Relaxed point defects in Cd3Se2S (Cc)

Each is one defect in a periodic cell, named by the atoms that it adds and removes. Nearby atoms may have rearranged, and its site needn't be the most stable one. Unless it was free, the lattice is the bulk crystal's, which may come from another functional.

One Cd vacancy (Cd29S10Se20), relaxed in r2SCAN+rVV10:
59
Lattice="-9.8148 0 6.9427 -8.6005 -6.3831 -6.9444 17.2011 0 13.8887" pbc="T T T"
Cd -5.858 -5.702 -3.613
S -10.916 -5.249 -2.593
S -3.641 -5.332 -2.55
Cd -11.037 -5.439 -0.131
Cd -3.664 -5.358 0.024
Cd -7.5 -2.991 0.043
Cd -0.027 -3.158 0.144
Se -15.968 -5.268 0.821
Se -4.971 -3.21 0.816
Se -8.573 -5.258 0.918
S -1.225 -1.066 0.908
Se -1.207 -5.364 0.969
Cd -4.909 -3.276 3.463
Cd -12.277 -3.236 3.497
Cd 2.517 -3.183 3.545
Cd -1.372 -0.964 3.454
Cd -1.055 -5.412 3.624
Cd -8.502 -5.264 3.553
S -6.07 -5.364 4.39
Se -2.42 -3.263 4.352
Se -9.811 -3.162 4.439
Se 5.009 -3.16 4.372
Se -6.057 -1.077 4.369
Se 1.172 -1.052 4.381
S 1.32 -5.191 4.466
Cd -6.145 -5.415 6.968
Cd 1.259 -5.306 7.006
Cd 8.439 -5.276 7.004
Cd 5.103 -3.175 7.026
Cd -2.483 -3.12 6.993
Cd -6.018 -1.052 6.989
Cd 1.317 -1.009 7.014
Cd 8.596 -1.224 7.076
Se -3.619 -5.389 7.771
Se -7.307 -3.204 7.847
S 3.751 -1.081 7.785
Se 3.741 -5.29 7.868
Se 0.014 -3.146 7.887
S -3.642 -1.041 7.878
Se 7.405 -3.23 8.174
Cd 3.231 -1.089 10.199
Cd -3.637 -5.373 10.426
Cd -3.578 -0.996 10.419
Cd 3.953 -5.343 10.504
Cd -0.037 -3.302 10.526
Cd 10.899 -0.943 10.48
Se 9.063 -2.715 11.345
Se 13.424 -1.108 11.297
S -1.269 -5.338 11.386
Se 2.497 -3.25 11.376
Se 6.962 -1.533 11.358
Se -1.133 -1.048 11.374
Cd 6.401 -1.109 13.946
Cd 13.589 -1.057 13.945
Cd 2.506 -3.023 14.034
Se 5.017 -3.228 14.764
S 1.213 -1.023 14.86
S 8.691 -0.927 14.98
Cd 8.621 -0.972 17.512
